Relaxed surfaces of Gd2Sn2O7 (Fd-3m)

Miller indices refer to the conventional cell with roughly a = 10.5 Å. A slab's termination, or an adsorbate's site, needn't be the most stable one. Unless it was free, the lattice is the bulk crystal's, which may come from another functional.

A (211) slab with H2O added as an adsorbate (16 Gd, 2 H, 57 O and 16 Sn atoms, net moment 2 μB), relaxed in r2SCAN with the first 27 atoms held:
91
Lattice="7.4088 0 0 0 18.1479 0 0 0 23.935" pbc="T T F"
O 5.557 12.755 6.333
Sn 5.557 5.896 6.406
O 1.853 3.058 6.571
Gd 5.557 14.839 6.642
O 1.852 16.904 6.733
O 4.015 4.872 7.048
O 7.1 4.871 7.046
O 3.883 9.697 7.292
O 7.231 9.697 7.292
Sn 0.102 2.945 7.464
Sn 3.603 2.945 7.465
O 0.184 0.952 7.644
O 3.521 0.953 7.646
Gd 3.834 12.016 7.579
Gd 7.28 12.016 7.579
O 0.066 14.432 7.551
O 3.637 14.434 7.551
O 5.557 2.523 7.993
O 5.558 6.991 8.078
Sn 5.557 9.087 8.339
Sn 1.852 18.095 8.393
Gd 5.557 0.031 8.533
Gd 1.852 9.051 8.48
O 1.853 11.439 8.465
O 1.852 6.847 8.65
O 5.557 11.115 8.846
O 5.557 15.772 8.816
O 0.292 3.61 9.351
O 3.413 3.61 9.352
O 0.332 17.13 9.393
O 3.373 17.13 9.392
Sn 0.02 15.111 9.489
Sn 3.684 15.111 9.489
Gd 0.07 6.13 9.642
Gd 3.635 6.129 9.64
O 4.069 8.52 9.726
O 7.044 8.52 9.727
O 3.995 13.065 9.767
O 7.118 13.065 9.767
O 1.852 1.053 10.227
O 1.852 14.539 10.231
Gd 5.557 3.043 10.395
O 5.557 0.771 10.533
Sn 1.853 3.03 10.616
Gd 1.851 12.045 10.603
Sn 5.556 12.104 10.622
O 5.558 5.285 10.805
O 1.852 9.581 10.921
O 1.852 5.042 11.002
O 4.027 11.087 11.508
O 7.086 11.089 11.508
O 4.005 15.567 11.469
O 7.107 15.567 11.469
Sn 3.736 9.065 11.69
Sn 7.376 9.069 11.691
O 0.137 2.61 11.77
O 3.569 2.609 11.77
Gd 3.781 18.012 11.765
Gd 7.332 18.011 11.766
O 0.348 7.07 11.921
O 3.36 7.065 11.916
O 5.557 8.432 12.346
O 5.556 13.08 12.412
Gd 1.853 15.004 12.634
Gd 5.558 6.121 12.822
O 1.851 12.706 12.776
Sn 1.855 6.01 12.875
Sn 5.556 15.169 12.877
O 5.556 17.192 12.894
O 1.852 17.279 12.89
O 0.208 4.991 13.526
O 3.5 4.99 13.524
O 0.349 9.791 13.647
O 3.35 9.78 13.641
Gd 3.843 12.2 13.643
Gd 7.266 12.207 13.648
Sn 0.034 3.002 13.743
Sn 3.673 3.001 13.742
O 0.008 0.99 13.927
O 3.698 0.99 13.927
O 3.845 14.479 13.898
O 7.266 14.483 13.899
O 5.557 3.489 14.102
O 1.862 7.105 14.614
Sn 1.844 9.016 14.618
Gd 1.853 0.342 14.718
O 1.853 2.731 14.668
O 5.552 11.554 15.014
H 5.59 10.628 15.273
O 1.767 10.182 16.216
H 2.312 9.916 16.961

A (211) slab with NH3 added as an adsorbate (16 Gd, 3 H, 1 N, 56 O and 16 Sn atoms, net moment 2 μB), relaxed in r2SCAN with the first 27 atoms held:
92
Lattice="7.4088 0 0 0 18.1479 0 0 0 23.935" pbc="T T F"
O 5.581 11.954 6.333
Gd 1.853 0.455 6.66
Sn 1.852 9.109 6.701
O 1.852 2.825 6.759
O 1.854 7.212 6.999
O 3.775 1.124 7.279
O 7.339 1.124 7.279
O 3.86 14.543 7.532
O 7.247 14.537 7.531
Sn 0.047 3.067 7.696
Sn 3.657 3.067 7.696
O 0.371 9.863 7.789
O 3.335 9.868 7.786
Gd 3.859 12.253 7.833
Gd 7.259 12.252 7.837
O 0.204 5.046 7.893
O 3.501 5.046 7.893
O 5.557 3.491 8.251
Sn 5.555 15.287 8.542
O 1.853 17.422 8.523
Sn 1.852 6.053 8.639
O 5.556 17.304 8.586
Gd 5.557 6.146 8.736
O 1.858 12.809 8.675
Gd 1.861 15.098 8.772
O 5.556 8.476 9.142
O 5.556 13.142 9.087
O 0.281 2.537 9.62
O 3.432 2.523 9.621
O 0.327 7.078 9.588
O 3.376 7.081 9.59
Gd 3.782 18.108 9.741
Sn 3.725 9.099 9.76
Sn 7.388 9.096 9.754
Gd 7.345 18.081 9.768
O 3.979 15.607 9.913
O 4.01 11.142 9.962
O 7.083 11.128 9.954
O 7.116 15.622 9.952
O 1.856 5.041 10.49
O 1.851 9.631 10.512
Gd 5.565 3.07 10.681
O 5.56 5.359 10.74
Sn 5.549 12.148 10.847
O 5.577 0.861 10.949
Sn 1.857 3.02 10.866
Gd 1.844 12.106 10.852
O 1.834 1.024 11.183
O 1.845 14.579 11.164
O 4.072 8.576 11.729
O 7.059 8.572 11.727
O 7.12 13.098 11.71
O 4.005 13.124 11.763
Gd 0.067 6.139 11.893
Gd 3.651 6.154 11.899
Sn 0.013 15.134 11.942
Sn 3.668 15.176 11.887
O 3.413 17.183 11.946
O 0.224 3.553 12.071
O 3.498 3.553 12.062
O 0.312 17.138 12.064
O 5.549 11.144 12.604
O 5.53 15.677 12.598
O 1.853 6.944 12.799
Gd 1.816 9.132 12.958
O 1.837 11.486 12.994
Sn 1.889 18.108 12.974
Sn 5.565 9.115 13.1
Gd 5.588 0.11 13.151
O 5.566 7.059 13.375
O 3.469 0.995 13.742
O 0.304 0.983 13.779
Gd 3.834 11.976 13.894
Gd 7.253 12.072 13.877
O 0.157 14.531 13.932
O 3.441 14.522 13.878
O 5.583 2.439 13.993
Sn 0.134 2.986 14.005
Sn 3.62 2.989 13.995
O 3.867 9.742 14.143
O 7.241 9.752 14.137
O 4.012 4.961 14.278
O 7.144 4.961 14.289
H 1.478 15.851 14.352
O 2.139 16.576 14.396
Gd 5.559 14.996 14.771
O 1.879 3.159 14.902
Sn 5.576 5.899 14.998
O 5.51 12.803 15.057
N 5.62 17.242 15.418
H 4.798 17.635 15.871
H 6.419 17.69 15.86

A (211) slab with NH3 added as an adsorbate (16 Gd, 3 H, 1 N, 56 O and 16 Sn atoms, net moment 4 μB), relaxed in r2SCAN with the first 27 atoms held:
92
Lattice="7.4088 0 0 0 18.1479 0 0 0 23.935" pbc="T T F"
O 5.557 12.755 6.333
Sn 5.557 5.896 6.406
O 1.853 3.058 6.571
Gd 5.557 14.839 6.642
O 1.852 16.904 6.733
O 4.015 4.872 7.048
O 7.1 4.871 7.046
O 3.883 9.697 7.292
O 7.231 9.697 7.292
Sn 0.102 2.945 7.464
Sn 3.603 2.945 7.465
O 0.184 0.952 7.644
O 3.521 0.953 7.646
Gd 3.834 12.016 7.579
Gd 7.28 12.016 7.579
O 0.066 14.432 7.551
O 3.637 14.434 7.551
O 5.557 2.523 7.993
O 5.558 6.991 8.078
Sn 5.557 9.087 8.339
Sn 1.852 18.095 8.393
Gd 5.557 0.031 8.533
Gd 1.852 9.051 8.48
O 1.853 11.439 8.465
O 1.852 6.847 8.65
O 5.557 11.115 8.846
O 5.557 15.772 8.816
O 0.288 3.612 9.351
O 3.417 3.612 9.351
O 0.33 17.127 9.395
O 3.375 17.127 9.394
Sn 0.017 15.112 9.485
Sn 3.687 15.113 9.483
Gd 0.067 6.136 9.646
Gd 3.638 6.137 9.645
O 4.07 8.539 9.736
O 7.045 8.537 9.737
O 3.99 13.06 9.766
O 7.122 13.06 9.767
O 1.853 1.057 10.21
O 1.853 14.539 10.21
Gd 5.556 3.051 10.396
O 5.558 0.783 10.524
Sn 1.853 3.034 10.61
Gd 1.854 12.034 10.602
Sn 5.556 12.102 10.616
O 5.558 5.284 10.806
O 1.853 9.588 10.947
O 1.852 5.045 10.99
O 4.033 11.087 11.521
O 7.081 11.086 11.518
O 3.992 15.538 11.476
O 7.121 15.535 11.48
Sn 3.734 9.061 11.717
Sn 7.38 9.06 11.717
O 0.151 2.589 11.768
O 3.556 2.588 11.767
Gd 3.778 18.058 11.768
Gd 7.335 18.059 11.772
O 0.335 7.062 11.901
O 3.368 7.063 11.895
O 5.557 8.445 12.386
O 5.553 13.097 12.397
Gd 1.857 15.036 12.557
Gd 5.56 6.086 12.84
O 1.857 12.752 12.769
O 1.853 17.293 12.825
Sn 1.855 6.015 12.859
Sn 5.554 15.179 12.878
O 5.556 17.193 12.866
O 0.216 4.983 13.51
O 3.494 4.982 13.505
Gd 3.849 12.204 13.626
Gd 7.268 12.201 13.619
Sn 0.049 2.99 13.747
Sn 3.661 2.99 13.745
O 0.38 9.847 13.683
O 3.324 9.851 13.685
O 3.715 0.981 13.928
O 7.405 0.98 13.931
O 3.851 14.511 13.944
O 7.253 14.504 13.943
O 5.559 3.51 14.023
O 1.865 7.161 14.52
Gd 1.857 0.287 14.723
O 1.855 2.741 14.684
Sn 1.852 9.067 14.77
O 5.583 11.932 15.139
H 2.711 15.556 15.345
H 1.066 15.554 15.383
N 1.895 16.046 15.749
H 1.917 15.847 16.744

A (211) slab with NH3 added as an adsorbate (16 Gd, 3 H, 1 N, 56 O and 16 Sn atoms, net moment 2 μB), relaxed in r2SCAN with the first 27 atoms held:
92
Lattice="7.4088 0 0 0 18.1479 0 0 0 23.935" pbc="T T F"
O 5.581 11.954 6.333
Gd 1.853 0.455 6.66
Sn 1.852 9.109 6.701
O 1.852 2.825 6.759
O 1.854 7.212 6.999
O 3.775 1.124 7.279
O 7.339 1.124 7.279
O 3.86 14.543 7.532
O 7.247 14.537 7.531
Sn 0.047 3.067 7.696
Sn 3.657 3.067 7.696
O 0.371 9.863 7.789
O 3.335 9.868 7.786
Gd 3.859 12.253 7.833
Gd 7.259 12.252 7.837
O 0.204 5.046 7.893
O 3.501 5.046 7.893
O 5.557 3.491 8.251
Sn 5.555 15.287 8.542
O 1.853 17.422 8.523
Sn 1.852 6.053 8.639
O 5.556 17.304 8.586
Gd 5.557 6.146 8.736
O 1.858 12.809 8.675
Gd 1.861 15.098 8.772
O 5.556 8.476 9.142
O 5.556 13.142 9.087
O 3.383 2.499 9.617
O 0.324 7.107 9.559
O 3.376 7.081 9.589
O 0.244 2.545 9.651
Sn 7.39 9.126 9.742
Gd 3.773 18.09 9.697
Gd 7.345 18.082 9.731
Sn 3.733 9.086 9.774
O 4.039 11.111 9.946
O 7.102 11.141 9.939
O 3.992 15.639 9.959
O 7.12 15.647 9.959
O 1.832 5.08 10.454
O 1.867 9.621 10.526
O 5.555 5.361 10.733
Gd 5.542 3.091 10.838
Sn 5.562 12.136 10.84
O 5.55 0.81 10.907
Sn 1.814 3.073 10.857
Gd 1.865 12.111 10.853
O 1.85 14.603 11.188
O 1.777 1.112 11.316
Gd 0.09 6.248 11.741
O 7.054 8.598 11.706
O 3.991 13.106 11.665
O 7.129 13.109 11.673
O 4.112 8.512 11.754
Gd 3.648 6.145 11.911
O 3.435 3.637 11.983
Sn 0.021 15.15 11.961
Sn 3.674 15.153 11.965
O 3.362 17.184 12.042
O 0.263 3.754 12.148
O 0.317 17.173 12.074
O 5.57 11.14 12.605
O 5.548 15.792 12.64
O 1.843 6.933 12.81
Gd 5.528 0.08 12.941
Gd 1.875 9.132 13.001
O 1.871 11.481 12.993
Sn 1.841 0.022 13.056
Sn 5.596 9.09 13.133
O 5.543 2.555 13.297
O 5.786 6.956 13.416
O 3.519 0.997 13.826
O 0.149 0.966 13.91
Sn 3.619 3.017 13.876
Gd 3.863 12.055 13.859
Gd 7.282 12.059 13.858
O 0.095 14.445 13.898
O 3.608 14.427 13.895
Sn 0.053 2.978 14.006
O 3.897 9.701 14.143
O 7.28 9.73 14.139
O 4.01 4.977 14.201
O 1.873 3.166 14.733
O 1.903 16.931 14.705
Gd 5.565 14.897 14.807
Sn 5.529 5.852 15.083
O 5.574 12.772 15.112
O 6.794 4.372 15.256
H 0.295 16.821 15.512
N 6.775 16.884 15.99
H 6.582 17.883 15.998
H 6.956 16.655 16.964

A (211) slab with NH3 added as an adsorbate (16 Gd, 3 H, 1 N, 56 O and 16 Sn atoms, net moment 2 μB), relaxed in r2SCAN with the first 27 atoms held:
92
Lattice="7.4088 0 0 0 18.1479 0 0 0 23.935" pbc="T T F"
O 5.557 12.755 6.333
Sn 5.557 5.896 6.406
O 1.853 3.058 6.571
Gd 5.557 14.839 6.642
O 1.852 16.904 6.733
O 4.015 4.872 7.048
O 7.1 4.871 7.046
O 3.883 9.697 7.292
O 7.231 9.697 7.292
Sn 0.102 2.945 7.464
Sn 3.603 2.945 7.465
O 0.184 0.952 7.644
O 3.521 0.953 7.646
Gd 3.834 12.016 7.579
Gd 7.28 12.016 7.579
O 0.066 14.432 7.551
O 3.637 14.434 7.551
O 5.557 2.523 7.993
O 5.558 6.991 8.078
Sn 5.557 9.087 8.339
Sn 1.852 18.095 8.393
Gd 5.557 0.031 8.533
Gd 1.852 9.051 8.48
O 1.853 11.439 8.465
O 1.852 6.847 8.65
O 5.557 11.115 8.846
O 5.557 15.772 8.816
O 0.292 3.61 9.351
O 3.413 3.611 9.351
O 0.331 17.13 9.396
O 3.373 17.13 9.395
Sn 0.02 15.111 9.489
Sn 3.684 15.111 9.49
Gd 0.071 6.128 9.642
Gd 3.633 6.127 9.641
O 4.069 8.519 9.721
O 7.045 8.52 9.723
O 3.996 13.066 9.766
O 7.116 13.067 9.768
O 1.852 1.054 10.229
O 1.852 14.541 10.231
Gd 5.557 3.043 10.395
O 5.557 0.769 10.535
Sn 1.852 3.034 10.616
Gd 1.853 12.045 10.599
Sn 5.556 12.104 10.625
O 5.557 5.281 10.806
O 1.853 9.579 10.92
O 1.853 5.042 11.009
O 4.025 11.088 11.506
O 7.089 11.088 11.504
O 4.003 15.564 11.474
O 7.109 15.564 11.474
Sn 3.739 9.063 11.683
Sn 7.376 9.063 11.684
O 0.138 2.615 11.771
O 3.568 2.614 11.77
Gd 3.782 18.011 11.767
Gd 7.33 18.01 11.767
O 0.345 7.063 11.911
O 3.36 7.063 11.909
O 5.557 8.424 12.338
O 5.554 13.076 12.419
Gd 1.852 15.004 12.634
Gd 5.557 6.118 12.821
O 1.852 12.71 12.765
Sn 1.853 6.03 12.883
Sn 5.556 15.162 12.88
O 5.556 17.187 12.898
O 1.852 17.282 12.893
O 0.216 5.003 13.543
O 3.49 5.002 13.541
O 0.327 9.774 13.634
O 3.376 9.769 13.629
Gd 7.277 12.195 13.645
Sn 0.037 3.012 13.74
Sn 3.669 3.011 13.74
Gd 3.832 12.195 13.652
O 0.005 1 13.929
O 3.7 0.999 13.929
O 3.847 14.473 13.91
O 7.264 14.474 13.908
O 5.557 3.507 14.076
O 1.857 7.161 14.607
Sn 1.852 9.078 14.627
Gd 1.852 0.351 14.716
O 1.853 2.735 14.672
H 5.562 10.495 15.012
O 5.559 11.459 14.992
N 1.874 10.549 16.066
H 1.057 10.543 16.668
H 2.682 10.51 16.682

A (211) slab (16 Gd, 56 O and 16 Sn atoms, net moment 4 μB), relaxed in r2SCAN with the first 27 atoms held:
88
Lattice="7.4088 0 0 0 18.1479 0 0 0 23.935" pbc="T T F"
O 5.557 12.755 6.333
Sn 5.557 5.896 6.406
O 1.853 3.058 6.571
Gd 5.557 14.839 6.642
O 1.852 16.904 6.733
O 4.015 4.872 7.048
O 7.1 4.871 7.046
O 3.883 9.697 7.292
O 7.231 9.697 7.292
Sn 0.102 2.945 7.464
Sn 3.603 2.945 7.465
O 0.184 0.952 7.644
O 3.521 0.953 7.646
Gd 3.834 12.016 7.579
Gd 7.28 12.016 7.579
O 0.066 14.432 7.551
O 3.637 14.434 7.551
O 5.557 2.523 7.993
O 5.558 6.991 8.078
Sn 5.557 9.087 8.339
Sn 1.852 18.095 8.393
Gd 5.557 0.031 8.533
Gd 1.852 9.051 8.48
O 1.853 11.439 8.465
O 1.852 6.847 8.65
O 5.557 11.115 8.846
O 5.557 15.772 8.816
O 0.29 3.609 9.351
O 3.415 3.609 9.351
O 0.331 17.129 9.394
O 3.374 17.13 9.392
Sn 0.021 15.112 9.488
Sn 3.683 15.112 9.487
Gd 0.066 6.136 9.641
Gd 3.639 6.136 9.641
O 4.07 8.533 9.734
O 7.044 8.533 9.734
O 3.99 13.061 9.766
O 7.123 13.062 9.767
O 1.853 1.052 10.222
O 1.852 14.542 10.229
Gd 5.557 3.046 10.394
O 5.557 0.772 10.532
Sn 1.852 3.031 10.609
Gd 1.854 12.044 10.601
Sn 5.556 12.1 10.614
O 5.557 5.282 10.805
O 1.852 9.583 10.94
O 1.852 5.042 10.993
O 4.032 11.082 11.513
O 7.081 11.082 11.51
O 3.998 15.565 11.47
O 7.114 15.564 11.473
Sn 3.731 9.063 11.713
Sn 7.382 9.062 11.712
O 0.143 2.597 11.766
O 3.561 2.597 11.766
Gd 3.779 18.028 11.766
Gd 7.333 18.025 11.767
O 0.334 7.061 11.895
O 3.37 7.062 11.895
O 5.557 8.444 12.377
O 5.555 13.09 12.386
Gd 1.858 15.017 12.624
Gd 5.557 6.108 12.83
O 1.857 12.732 12.771
Sn 1.852 6.021 12.855
Sn 5.554 15.173 12.872
O 5.555 17.195 12.887
O 1.852 17.29 12.892
O 0.213 4.992 13.513
O 3.492 4.993 13.512
Gd 3.852 12.2 13.625
Gd 7.265 12.199 13.619
Sn 0.037 3.008 13.734
Sn 3.668 3.008 13.734
O 0.379 9.836 13.676
O 3.326 9.836 13.678
O 0.002 0.997 13.934
O 3.702 0.998 13.933
O 3.851 14.488 13.898
O 7.255 14.483 13.899
O 5.557 3.512 14.05
O 1.852 7.158 14.518
Gd 1.853 0.354 14.723
O 1.852 2.734 14.664
Sn 1.852 9.064 14.768
O 5.58 11.908 15.133
